Relaxed structures from a DFT study of an adlayer of (CH3)3CN on Si-terminated NbSi2(10-12)

They can include metastable forms and reference structures, such as a clean host or a free molecule. Learned potentials proposed many of the starting structures, and made any amorphous part.

A slab (C12H27N3Nb36Si80), relaxed in rev-vdW-DF2 with the first 60 atoms held:
158
Lattice="14.3393 0 0 -1.4309 14.2677 0 0 0 27.5" pbc="T T F"
Si 10.837 1.617 6
Si 6.56 2.243 6.037
Si -0.275 5.184 6
Si 9.787 5.81 6.037
Si 2.952 8.751 6
Si 13.014 9.377 6.037
Si 6.179 12.318 6
Si 1.902 12.944 6.037
Si 13.782 0.504 6.487
Si 2.67 4.071 6.487
Si 5.897 7.638 6.487
Si 9.124 11.205 6.487
Nb 8.364 0.541 6.881
Si 4.105 1.081 6.863
Nb 11.592 4.108 6.881
Si 7.332 4.648 6.863
Nb 0.479 7.675 6.881
Si 10.559 8.215 6.863
Nb 3.706 11.241 6.881
Si -0.553 11.782 6.863
Nb 0.284 2.986 7.313
Nb 3.511 6.553 7.313
Nb 6.738 10.12 7.313
Nb 9.965 13.687 7.313
Nb 1.702 0.082 7.744
Nb 4.929 3.648 7.744
Nb 8.156 7.215 7.744
Nb 11.384 10.782 7.744
Si 9.119 3.031 7.763
Si 12.346 6.598 7.763
Si 1.234 10.165 7.763
Si 4.461 13.732 7.763
Si 12.238 1.901 8.138
Si 1.126 5.468 8.138
Si 4.353 9.035 8.138
Si 7.58 12.602 8.138
Si 6.803 2.023 8.588
Si 2.526 2.649 8.626
Si 10.03 5.59 8.588
Si 5.753 6.216 8.626
Si 13.257 9.157 8.588
Si 8.981 9.783 8.626
Si 2.145 12.724 8.588
Si 12.208 13.35 8.626
Si 9.748 0.911 9.076
Si 12.975 4.478 9.076
Si 1.863 8.045 9.076
Si 5.09 11.611 9.076
Nb 4.331 0.947 9.47
Si 0.071 1.487 9.451
Nb 7.558 4.514 9.47
Si 3.298 5.054 9.451
Nb 10.785 8.081 9.47
Si 6.525 8.621 9.451
Nb -0.327 11.648 9.47
Si 9.753 12.188 9.451
Nb 10.589 3.393 9.901
Nb -0.523 6.959 9.901
Nb 2.704 10.526 9.901
Nb 5.931 14.093 9.901
Nb 12.002 0.497 10.301
Si 5.111 3.424 10.337
Nb 0.901 4.069 10.301
Si 8.292 7.006 10.329
Nb 4.124 7.627 10.306
Si 11.532 10.552 10.322
Nb 7.346 11.178 10.332
Si 0.43 14.126 10.338
Si 8.222 2.295 10.73
Si 11.454 5.86 10.694
Si 0.341 9.424 10.697
Si 3.561 12.985 10.691
Si 12.857 3.022 11.141
Si 2.725 2.438 11.213
Si 5.969 6.001 11.248
Si 1.727 6.626 11.161
Si 9.181 9.541 11.244
Si 4.943 10.185 11.177
Si 12.402 13.133 11.211
Si 8.176 13.744 11.158
Si 5.684 1.292 11.686
Si 8.918 4.898 11.684
Si 12.186 8.424 11.667
Si 1.052 12.025 11.687
Nb 3.539 4.956 12.042
Nb 6.752 8.514 12.048
Nb 0.326 1.349 12.123
Nb 9.985 12.072 12.055
Si 10.448 1.91 12.174
Si 13.697 5.491 12.225
Si 2.526 9.023 12.156
Si 5.752 12.654 12.192
Nb 9.836 7.312 12.404
Nb 13.045 10.859 12.411
Nb 3.291 0.225 12.478
Nb 6.586 3.755 12.508
Nb 3.289 11.594 12.843
Si 12.265 0.331 12.915
Nb 7.915 0.931 12.906
Si 1.159 3.922 12.904
Nb 11.22 4.487 12.856
Si 4.352 7.464 12.95
Nb 0.078 8.031 12.864
Si 7.638 11.199 12.944
Si 4.207 2.662 13.159
Si 7.412 6.224 13.211
Si 10.72 9.747 13.151
Si -0.547 13.152 13.223
Si 13.104 2.932 13.565
Si 9.073 3.404 13.627
Si 1.856 6.347 13.586
Si 12.148 6.895 13.612
Si 4.982 9.825 13.588
Si 1.059 10.405 13.624
Si 8.452 13.668 13.576
Si 4.215 13.961 13.61
N 1.525 0.371 13.886
N 6.797 9.963 13.963
N 7.633 2.668 14.293
H 8.866 8.6 15.23
H 2.786 2.349 15.303
C 1.502 0.591 15.393
H 1.044 2.729 15.432
H 9.203 10.35 15.358
H 13.677 0.891 15.536
H 6.475 7.731 15.544
C 7.085 9.829 15.466
H 5.741 1.289 15.732
H 5.235 3.004 15.706
C 8.558 9.534 15.721
H 12.762 13.459 15.732
H 2.124 14.181 15.679
C 1.832 2.035 15.757
C 7.391 2.712 15.791
H 7.294 11.988 15.756
H 0.918 12.877 15.773
H 6.92 4.842 15.857
C 0.119 0.239 15.955
H 5.17 8.876 15.983
H 5.63 11.385 15.969
C 1.113 13.931 16.031
H 8.21 0.717 16.106
C 5.963 2.292 16.126
H 8.646 4.477 16.123
C 6.255 8.682 16.053
C 6.691 11.15 16.143
H 9.419 2.024 16.22
C 7.618 4.131 16.325
C 8.378 1.746 16.458
H 1.934 2.123 16.85
H 8.73 9.429 16.804
H 0.119 0.363 17.048
H 6.498 8.57 17.12
H 1.087 14.031 17.127
H 5.831 2.271 17.219
H 6.861 11.081 17.229
H 7.459 4.15 17.414
H 8.256 1.77 17.551

A slab (C16H36N4Nb36Si80), relaxed in rev-vdW-DF2 with the first 60 atoms held:
172
Lattice="14.3393 0 0 -1.4309 14.2677 0 0 0 27.5" pbc="T T F"
Si 10.837 1.617 6
Si 6.56 2.243 6.037
Si -0.275 5.184 6
Si 9.787 5.81 6.037
Si 2.952 8.751 6
Si 13.014 9.377 6.037
Si 6.179 12.318 6
Si 1.902 12.944 6.037
Si 13.782 0.504 6.487
Si 2.67 4.071 6.487
Si 5.897 7.638 6.487
Si 9.124 11.205 6.487
Nb 8.364 0.541 6.881
Si 4.105 1.081 6.863
Nb 11.592 4.108 6.881
Si 7.332 4.648 6.863
Nb 0.479 7.675 6.881
Si 10.559 8.215 6.863
Nb 3.706 11.241 6.881
Si -0.553 11.782 6.863
Nb 0.284 2.986 7.313
Nb 3.511 6.553 7.313
Nb 6.738 10.12 7.313
Nb 9.965 13.687 7.313
Nb 1.702 0.082 7.744
Nb 4.929 3.648 7.744
Nb 8.156 7.215 7.744
Nb 11.384 10.782 7.744
Si 9.119 3.031 7.763
Si 12.346 6.598 7.763
Si 1.234 10.165 7.763
Si 4.461 13.732 7.763
Si 12.238 1.901 8.138
Si 1.126 5.468 8.138
Si 4.353 9.035 8.138
Si 7.58 12.602 8.138
Si 6.803 2.023 8.588
Si 2.526 2.649 8.626
Si 10.03 5.59 8.588
Si 5.753 6.216 8.626
Si 13.257 9.157 8.588
Si 8.981 9.783 8.626
Si 2.145 12.724 8.588
Si 12.208 13.35 8.626
Si 9.748 0.911 9.076
Si 12.975 4.478 9.076
Si 1.863 8.045 9.076
Si 5.09 11.611 9.076
Nb 4.331 0.947 9.47
Si 0.071 1.487 9.451
Nb 7.558 4.514 9.47
Si 3.298 5.054 9.451
Nb 10.785 8.081 9.47
Si 6.525 8.621 9.451
Nb -0.327 11.648 9.47
Si 9.753 12.188 9.451
Nb 10.589 3.393 9.901
Nb -0.523 6.959 9.901
Nb 2.704 10.526 9.901
Nb 5.931 14.093 9.901
Nb 12.003 0.484 10.333
Si 5.065 3.436 10.328
Nb 0.897 4.064 10.315
Si 8.334 6.992 10.334
Nb 4.117 7.617 10.333
Si 11.519 10.57 10.329
Nb 7.351 11.197 10.315
Si 0.449 14.126 10.334
Si 8.213 2.294 10.689
Si 11.447 5.862 10.722
Si 0.328 9.428 10.689
Si 3.562 12.995 10.722
Si 2.746 2.433 11.231
Si 12.838 3.055 11.168
Si 5.938 5.974 11.22
Si 1.724 6.627 11.176
Si 9.2 9.567 11.231
Si 4.953 10.189 11.168
Si 12.393 13.108 11.221
Si 8.178 13.76 11.176
Si 5.685 1.336 11.687
Si 8.946 4.866 11.667
Si 12.139 8.47 11.687
Si 1.06 12 11.667
Nb 0.314 1.381 12.049
Nb 6.768 8.515 12.049
Nb 3.52 4.945 12.051
Si 13.627 5.461 12.114
Nb 9.974 12.079 12.052
Si 5.742 12.595 12.114
Si 10.435 1.961 12.199
Si 2.55 9.095 12.199
Nb 6.601 3.75 12.404
Nb 13.055 10.883 12.404
Nb 3.364 0.19 12.504
Nb 9.818 7.324 12.505
Nb 7.977 0.922 12.846
Nb 0.092 8.056 12.846
Si 12.314 0.498 12.941
Nb 11.162 4.501 12.911
Si 4.429 7.631 12.941
Nb 3.277 11.634 12.911
Si 1.132 3.93 12.959
Si 7.587 11.064 12.959
Si 7.438 6.211 13.122
Si -0.446 13.344 13.123
Si 4.167 2.655 13.21
Si 10.621 9.789 13.211
Si 13.12 2.956 13.597
Si 8.891 3.285 13.603
Si 1.777 6.288 13.598
Si 12.305 6.947 13.619
Si 5.235 10.09 13.597
Si 1.006 10.418 13.601
Si 8.231 13.422 13.598
Si 4.419 14.081 13.618
N 3.589 6.396 13.97
N 10.043 13.532 13.97
N 10.855 6.242 14.294
N 2.97 13.375 14.294
H 5.671 5.045 15.241
H 12.128 12.188 15.243
H 5.988 6.8 15.366
H 12.44 13.944 15.368
H 3.278 4.161 15.544
C 3.878 6.262 15.472
H 9.738 11.296 15.546
C 10.332 13.399 15.473
H 8.911 4.918 15.712
C 5.353 5.978 15.73
H 8.468 6.65 15.692
H 1.056 12.018 15.729
C 11.807 13.12 15.732
H 0.577 13.74 15.691
H 11.952 1.292 15.766
C 10.61 6.286 15.788
H 4.076 8.421 15.767
C 2.727 13.422 15.789
H 3.711 1.289 15.853
H 10.208 8.43 15.857
H 10.294 0.675 15.981
H 1.97 5.298 15.988
H 2.415 7.811 15.981
H 8.426 12.429 15.988
H 5.432 0.905 16.12
H 11.368 4.266 16.102
C 3.055 5.109 16.057
C 9.166 5.911 16.113
H 11.918 8.008 16.137
H 3.525 11.418 16.107
C 9.511 12.244 16.058
C 1.291 13.02 16.119
C 11.358 0.448 16.153
H 12.613 5.537 16.225
C 3.478 7.58 16.153
H 4.745 12.714 16.226
C 4.4 0.571 16.323
C 10.878 7.696 16.33
C 11.564 5.289 16.459
C 3.701 12.446 16.461
H 5.523 5.877 16.814
H 11.977 13.02 16.816
H 3.301 4.995 17.124
H 9.757 12.132 17.125
H 11.529 0.378 17.238
H 9.026 5.888 17.205
H 3.649 7.508 17.238
H 1.153 13.007 17.212
H 4.241 0.593 17.412
H 10.711 7.717 17.418
H 11.436 5.314 17.552
H 3.574 12.471 17.554

A slab (C16H36N4Nb36Si80), relaxed in rev-vdW-DF2 with the first 60 atoms held:
172
Lattice="14.3393 0 0 -1.4309 14.2677 0 0 0 27.5" pbc="T T F"
Si 10.837 1.617 6
Si 6.56 2.243 6.037
Si -0.275 5.184 6
Si 9.787 5.81 6.037
Si 2.952 8.751 6
Si 13.014 9.377 6.037
Si 6.179 12.318 6
Si 1.902 12.944 6.037
Si 13.782 0.504 6.487
Si 2.67 4.071 6.487
Si 5.897 7.638 6.487
Si 9.124 11.205 6.487
Nb 8.364 0.541 6.881
Si 4.105 1.081 6.863
Nb 11.592 4.108 6.881
Si 7.332 4.648 6.863
Nb 0.479 7.675 6.881
Si 10.559 8.215 6.863
Nb 3.706 11.241 6.881
Si -0.553 11.782 6.863
Nb 0.284 2.986 7.313
Nb 3.511 6.553 7.313
Nb 6.738 10.12 7.313
Nb 9.965 13.687 7.313
Nb 1.702 0.082 7.744
Nb 4.929 3.648 7.744
Nb 8.156 7.215 7.744
Nb 11.384 10.782 7.744
Si 9.119 3.031 7.763
Si 12.346 6.598 7.763
Si 1.234 10.165 7.763
Si 4.461 13.732 7.763
Si 12.238 1.901 8.138
Si 1.126 5.468 8.138
Si 4.353 9.035 8.138
Si 7.58 12.602 8.138
Si 6.803 2.023 8.588
Si 2.526 2.649 8.626
Si 10.03 5.59 8.588
Si 5.753 6.216 8.626
Si 13.257 9.157 8.588
Si 8.981 9.783 8.626
Si 2.145 12.724 8.588
Si 12.208 13.35 8.626
Si 9.748 0.911 9.076
Si 12.975 4.478 9.076
Si 1.863 8.045 9.076
Si 5.09 11.611 9.076
Nb 4.331 0.947 9.47
Si 0.071 1.487 9.451
Nb 7.558 4.514 9.47
Si 3.298 5.054 9.451
Nb 10.785 8.081 9.47
Si 6.525 8.621 9.451
Nb -0.327 11.648 9.47
Si 9.753 12.188 9.451
Nb 10.589 3.393 9.901
Nb -0.523 6.959 9.901
Nb 2.704 10.526 9.901
Nb 5.931 14.093 9.901
Nb 12.003 0.483 10.333
Si 5.065 3.436 10.328
Nb 0.897 4.063 10.315
Si 8.334 6.993 10.334
Nb 4.118 7.617 10.333
Si 11.519 10.57 10.328
Nb 7.351 11.197 10.315
Si 0.449 14.127 10.334
Si 8.213 2.295 10.688
Si 11.447 5.862 10.722
Si 0.328 9.428 10.688
Si 3.562 12.995 10.722
Si 2.746 2.433 11.23
Si 12.839 3.056 11.169
Si 5.939 5.975 11.222
Si 1.724 6.626 11.176
Si 9.2 9.567 11.23
Si 4.954 10.19 11.169
Si 12.394 13.109 11.222
Si 8.178 13.76 11.176
Si 5.686 1.335 11.686
Si 8.945 4.867 11.667
Si 12.14 8.469 11.686
Si 1.06 12.001 11.667
Nb 0.314 1.382 12.049
Nb 6.769 8.515 12.049
Nb 3.52 4.946 12.052
Si 13.627 5.461 12.115
Nb 9.975 12.08 12.052
Si 5.742 12.595 12.115
Si 10.435 1.961 12.197
Si 2.55 9.095 12.197
Nb 6.601 3.75 12.405
Nb 13.055 10.883 12.405
Nb 3.363 0.19 12.504
Nb 9.818 7.324 12.504
Nb 7.977 0.922 12.846
Nb 0.092 8.055 12.846
Si 12.314 0.5 12.941
Nb 11.162 4.5 12.911
Si 4.428 7.634 12.941
Nb 3.277 11.634 12.911
Si 1.133 3.93 12.96
Si 7.587 11.064 12.96
Si 7.439 6.21 13.126
Si -0.446 13.344 13.126
Si 4.168 2.655 13.208
Si 10.622 9.789 13.208
Si 13.119 2.955 13.598
Si 8.891 3.283 13.601
Si 1.777 6.288 13.598
Si 12.303 6.948 13.618
Si 5.234 10.089 13.598
Si 1.006 10.417 13.601
Si 8.231 13.422 13.598
Si 4.418 14.082 13.618
N 3.588 6.402 13.971
N 10.043 13.536 13.971
N 10.854 6.241 14.294
N 2.969 13.375 14.294
H 5.706 5.118 15.252
H 12.16 12.251 15.252
H 5.968 6.882 15.38
H 12.422 14.015 15.38
H 3.344 4.159 15.545
C 3.875 6.277 15.475
H 9.797 11.293 15.545
C 10.329 13.411 15.475
C 5.357 6.04 15.74
H 8.456 6.544 15.687
C 11.811 13.173 15.74
H 0.571 13.68 15.687
H 3.66 1.28 15.844
H 11.883 1.309 15.763
H 8.985 4.839 15.755
C 10.614 6.29 15.789
H 3.997 8.443 15.763
H 10.111 8.413 15.843
H 1.098 11.974 15.754
C 2.729 13.424 15.789
H 10.246 0.641 15.987
H 1.995 5.252 15.978
H 2.361 7.775 15.987
H 8.449 12.386 15.978
H 5.391 0.94 16.102
H 11.467 4.31 16.117
C 3.085 5.099 16.056
C 9.191 5.853 16.127
H 11.843 8.076 16.102
H 3.579 11.443 16.117
C 9.539 12.233 16.056
C 1.305 12.989 16.127
C 11.318 0.448 16.154
H 12.652 5.639 16.227
C 3.432 7.582 16.154
H 4.766 12.771 16.227
C 4.369 0.582 16.314
C 10.822 7.716 16.313
C 11.615 5.344 16.465
C 3.729 12.477 16.465
H 5.525 5.944 16.825
H 11.979 13.077 16.825
H 3.327 4.995 17.124
H 9.781 12.129 17.124
H 11.496 0.386 17.239
H 9.053 5.854 17.22
H 3.611 7.52 17.239
H 1.168 12.989 17.219
H 4.216 0.606 17.404
H 10.669 7.74 17.403
H 11.489 5.371 17.558
H 3.603 12.504 17.558

A slab (C16H36N4Nb36Si80), relaxed in rev-vdW-DF2 with the first 60 atoms held:
172
Lattice="14.3393 0 0 -1.4309 14.2677 0 0 0 27.5" pbc="T T F"
Si 10.837 1.617 6
Si 6.56 2.243 6.037
Si -0.275 5.184 6
Si 9.787 5.81 6.037
Si 2.952 8.751 6
Si 13.014 9.377 6.037
Si 6.179 12.318 6
Si 1.902 12.944 6.037
Si 13.782 0.504 6.487
Si 2.67 4.071 6.487
Si 5.897 7.638 6.487
Si 9.124 11.205 6.487
Nb 8.364 0.541 6.881
Si 4.105 1.081 6.863
Nb 11.592 4.108 6.881
Si 7.332 4.648 6.863
Nb 0.479 7.675 6.881
Si 10.559 8.215 6.863
Nb 3.706 11.241 6.881
Si -0.553 11.782 6.863
Nb 0.284 2.986 7.313
Nb 3.511 6.553 7.313
Nb 6.738 10.12 7.313
Nb 9.965 13.687 7.313
Nb 1.702 0.082 7.744
Nb 4.929 3.648 7.744
Nb 8.156 7.215 7.744
Nb 11.384 10.782 7.744
Si 9.119 3.031 7.763
Si 12.346 6.598 7.763
Si 1.234 10.165 7.763
Si 4.461 13.732 7.763
Si 12.238 1.901 8.138
Si 1.126 5.468 8.138
Si 4.353 9.035 8.138
Si 7.58 12.602 8.138
Si 6.803 2.023 8.588
Si 2.526 2.649 8.626
Si 10.03 5.59 8.588
Si 5.753 6.216 8.626
Si 13.257 9.157 8.588
Si 8.981 9.783 8.626
Si 2.145 12.724 8.588
Si 12.208 13.35 8.626
Si 9.748 0.911 9.076
Si 12.975 4.478 9.076
Si 1.863 8.045 9.076
Si 5.09 11.611 9.076
Nb 4.331 0.947 9.47
Si 0.071 1.487 9.451
Nb 7.558 4.514 9.47
Si 3.298 5.054 9.451
Nb 10.785 8.081 9.47
Si 6.525 8.621 9.451
Nb -0.327 11.648 9.47
Si 9.753 12.188 9.451
Nb 10.589 3.393 9.901
Nb -0.523 6.959 9.901
Nb 2.704 10.526 9.901
Nb 5.931 14.093 9.901
Nb 12.002 0.477 10.333
Si 5.08 3.428 10.313
Nb 0.907 4.059 10.305
Si 8.315 6.999 10.341
Nb 4.112 7.639 10.304
Nb 7.354 11.206 10.309
Si 0.409 14.129 10.31
Si 11.551 10.568 10.354
Si 8.216 2.287 10.684
Si 11.458 5.85 10.697
Si 0.343 9.427 10.734
Si 3.57 12.989 10.685
Si 12.837 3.055 11.152
Si 5.938 6.008 11.217
Si 1.732 6.618 11.165
Si 9.188 9.587 11.219
Si 4.966 10.154 11.152
Si 12.428 13.107 11.241
Si 8.177 13.755 11.172
Si 2.737 2.407 11.284
Si 5.71 1.285 11.649
Si 8.945 4.901 11.686
Si 12.153 8.422 11.678
Si 1.062 12.02 11.651
Nb 0.301 1.377 12.037
Nb 3.515 4.923 12.058
Nb 6.787 8.487 12.128
Nb 9.987 12.106 12.069
Si 10.386 1.953 12.16
Si 13.7 5.491 12.212
Si 2.558 9.036 12.182
Si 5.77 12.617 12.16
Nb 3.354 0.157 12.428
Nb 6.602 3.737 12.386
Nb 9.755 7.362 12.477
Nb 13.084 10.871 12.501
Si 12.295 0.559 12.937
Nb 7.935 0.916 12.853
Si 1.157 3.873 12.924
Nb 11.185 4.467 12.862
Si 4.395 7.421 12.911
Nb 0.04 8.048 12.908
Si 7.604 11.12 12.923
Nb 3.348 11.658 12.853
Si 4.333 2.638 13.209
Si 7.326 6.021 13.219
Si 10.688 9.792 13.161
Si -0.429 13.341 13.184
Si 13.154 2.998 13.574
Si 8.926 3.283 13.64
Si 1.796 6.299 13.585
Si 12.11 6.824 13.597
Si 5.307 10.185 13.578
Si 8.209 13.469 13.599
Si 1.217 10.591 13.662
Si 4.155 14.196 13.732
N 7.988 7.493 13.888
N 10.014 13.632 13.986
N 4.192 1.205 14.286
N -0.16 9.741 14.315
H 1.689 1.611 15.287
H 12.187 12.63 15.281
C 7.958 7.69 15.397
H 9.38 9.324 15.372
H 7.671 9.854 15.391
H 13.731 0.131 15.465
H 2.626 3.11 15.54
H 5.819 8.134 15.534
C 10.266 13.602 15.5
H 12.055 8.651 15.645
H 9.896 11.462 15.607
C 3.792 1.272 15.736
H 11.613 1.514 15.687
H 6.213 6.4 15.687
H 9.96 6.868 15.681
H 11.891 10.426 15.744
H 1.362 13.61 15.701
H 8.664 5.654 15.783
C 8.378 9.104 15.775
C -0.393 9.712 15.815
C 11.757 13.5 15.795
C 2.495 2.071 15.881
C 6.55 7.42 15.941
H 10.052 0.705 15.97
C 8.934 6.693 16.036
H -0.015 7.57 16.016
H -0.297 11.89 15.976
H 8.463 12.453 15.991
C 11.138 0.621 16.124
H 5.093 2.984 16.117
C 12.458 9.561 16.116
C 9.559 12.385 16.098
H 1.442 8.586 16.169
H 3.061 13.521 16.221
C 2.143 14.128 16.28
H 5.864 1.406 16.408
C 0.369 8.522 16.411
H 1.227 11.065 16.386
C 4.923 1.968 16.508
C 0.13 11.001 16.461
H 2.183 2.097 16.937
H 8.42 9.199 16.871
H 11.915 13.384 16.879
H 6.551 7.514 17.038
H 8.916 6.797 17.132
H 11.338 0.623 17.207
H 12.3 9.484 17.204
H 9.783 12.316 17.173
H 1.83 14.177 17.334
H 0.259 8.517 17.506
H -0.139 11.025 17.529
H 4.669 2.044 17.576

A slab (C16H36N4Nb36Si80), relaxed in rev-vdW-DF2 with the first 60 atoms held:
172
Lattice="14.3393 0 0 -1.4309 14.2677 0 0 0 27.5" pbc="T T F"
Si 10.837 1.617 6
Si 6.56 2.243 6.037
Si -0.275 5.184 6
Si 9.787 5.81 6.037
Si 2.952 8.751 6
Si 13.014 9.377 6.037
Si 6.179 12.318 6
Si 1.902 12.944 6.037
Si 13.782 0.504 6.487
Si 2.67 4.071 6.487
Si 5.897 7.638 6.487
Si 9.124 11.205 6.487
Nb 8.364 0.541 6.881
Si 4.105 1.081 6.863
Nb 11.592 4.108 6.881
Si 7.332 4.648 6.863
Nb 0.479 7.675 6.881
Si 10.559 8.215 6.863
Nb 3.706 11.241 6.881
Si -0.553 11.782 6.863
Nb 0.284 2.986 7.313
Nb 3.511 6.553 7.313
Nb 6.738 10.12 7.313
Nb 9.965 13.687 7.313
Nb 1.702 0.082 7.744
Nb 4.929 3.648 7.744
Nb 8.156 7.215 7.744
Nb 11.384 10.782 7.744
Si 9.119 3.031 7.763
Si 12.346 6.598 7.763
Si 1.234 10.165 7.763
Si 4.461 13.732 7.763
Si 12.238 1.901 8.138
Si 1.126 5.468 8.138
Si 4.353 9.035 8.138
Si 7.58 12.602 8.138
Si 6.803 2.023 8.588
Si 2.526 2.649 8.626
Si 10.03 5.59 8.588
Si 5.753 6.216 8.626
Si 13.257 9.157 8.588
Si 8.981 9.783 8.626
Si 2.145 12.724 8.588
Si 12.208 13.35 8.626
Si 9.748 0.911 9.076
Si 12.975 4.478 9.076
Si 1.863 8.045 9.076
Si 5.09 11.611 9.076
Nb 4.331 0.947 9.47
Si 0.071 1.487 9.451
Nb 7.558 4.514 9.47
Si 3.298 5.054 9.451
Nb 10.785 8.081 9.47
Si 6.525 8.621 9.451
Nb -0.327 11.648 9.47
Si 9.753 12.188 9.451
Nb 10.589 3.393 9.901
Nb -0.523 6.959 9.901
Nb 2.704 10.526 9.901
Nb 5.931 14.093 9.901
Nb 12.006 0.491 10.307
Si 5.103 3.427 10.341
Nb 0.891 4.051 10.331
Si 8.293 7.001 10.325
Nb 4.137 7.638 10.339
Si 11.542 10.566 10.34
Nb 7.344 11.187 10.3
Si 0.409 14.128 10.332
Si 8.217 2.288 10.717
Si 11.451 5.859 10.683
Si 0.338 9.425 10.698
Si 3.558 12.999 10.689
Si 2.712 2.406 11.212
Si 12.835 3.043 11.176
Si 1.715 6.644 11.177
Si 9.159 9.549 11.201
Si 4.946 10.169 11.172
Si 8.197 13.726 11.161
Si 5.969 5.979 11.263
Si 12.419 13.163 11.258
Si 8.959 4.852 11.641
Si 5.722 1.288 11.673
Si 12.158 8.471 11.683
Si 1.031 12.008 11.693
Nb 3.524 4.955 12.043
Nb 0.305 1.387 12.061
Si 10.394 1.861 12.114
Nb 6.751 8.48 12.073
Nb 9.998 12.041 12.125
Si 13.629 5.533 12.173
Si 2.518 9.112 12.193
Si 5.812 12.641 12.177
Nb 3.376 0.184 12.394
Nb 9.822 7.283 12.414
Nb 6.615 3.735 12.504
Nb 12.968 10.938 12.489
Nb 11.217 4.491 12.848
Nb 3.294 11.61 12.831
Si 12.213 0.358 12.944
Nb 7.939 0.911 12.898
Si 1.171 4.091 12.928
Si 4.135 7.428 12.949
Nb 0.049 8.062 12.866
Si 7.571 10.973 12.922
Si 4.218 2.639 13.111
Si 7.539 6.15 13.152
Si 10.527 9.577 13.216
Si -0.381 13.343 13.209
Si 12.894 2.7 13.601
Si 9.097 3.365 13.616
Si 1.886 6.442 13.617
Si 12.152 6.879 13.637
Si 5.225 10.107 13.582
Si 1.013 10.471 13.634
Si 8.198 13.378 13.585
Si 4.233 13.958 13.599
N 11.2 11.04 13.891
N 0.366 2.864 13.977
N 5.3 8.307 14.01
N 7.674 2.618 14.299
H 6.05 5.941 15.23
H 2.598 1.822 15.279
H 12.387 13.012 15.311
H 2.694 3.605 15.386
C 11.16 11.235 15.4
H 10.635 13.352 15.44
C 0.663 2.799 15.483
H 4.307 6.122 15.519
C 5.41 8.012 15.509
H 7.592 8.052 15.51
H 8.986 11.452 15.527
H 0.402 0.648 15.595
H 5.445 1.751 15.61
H 5.442 3.537 15.677
H 0.536 4.973 15.727
H 9.567 9.772 15.733
H 13.235 10.631 15.702
C 7.425 2.637 15.794
C 2.162 2.714 15.753
C 5.299 6.515 15.793
H 3.28 8.421 15.805
H 12.079 9.28 15.752
H 6.838 9.631 15.849
C 11.443 12.683 15.772
H 13.245 1.563 15.937
H 7.714 4.804 15.923
H 7.613 0.474 16.027
H 13.338 4.122 16.014
C 6.75 8.545 16.019
C 12.229 10.335 16.033
C 9.788 10.831 15.954
C 0.001 1.553 16.07
C 5.922 2.629 16.073
C 0.089 4.058 16.149
H 9.148 1.363 16.2
C 4.251 8.721 16.23
H 4.331 9.816 16.155
C 8.069 1.394 16.421
C 8.053 3.887 16.426
H 9.153 3.853 16.362
H 2.332 2.645 16.839
H 5.454 6.336 16.868
H 11.545 12.775 16.864
H 9.775 10.958 17.047
H 6.835 8.366 17.102
H 12.185 10.412 17.131
H 0.204 1.502 17.151
H 5.742 2.585 17.158
H 0.305 4.038 17.228
H 4.26 8.448 17.297
H 7.937 1.414 17.514
H 7.776 3.951 17.49
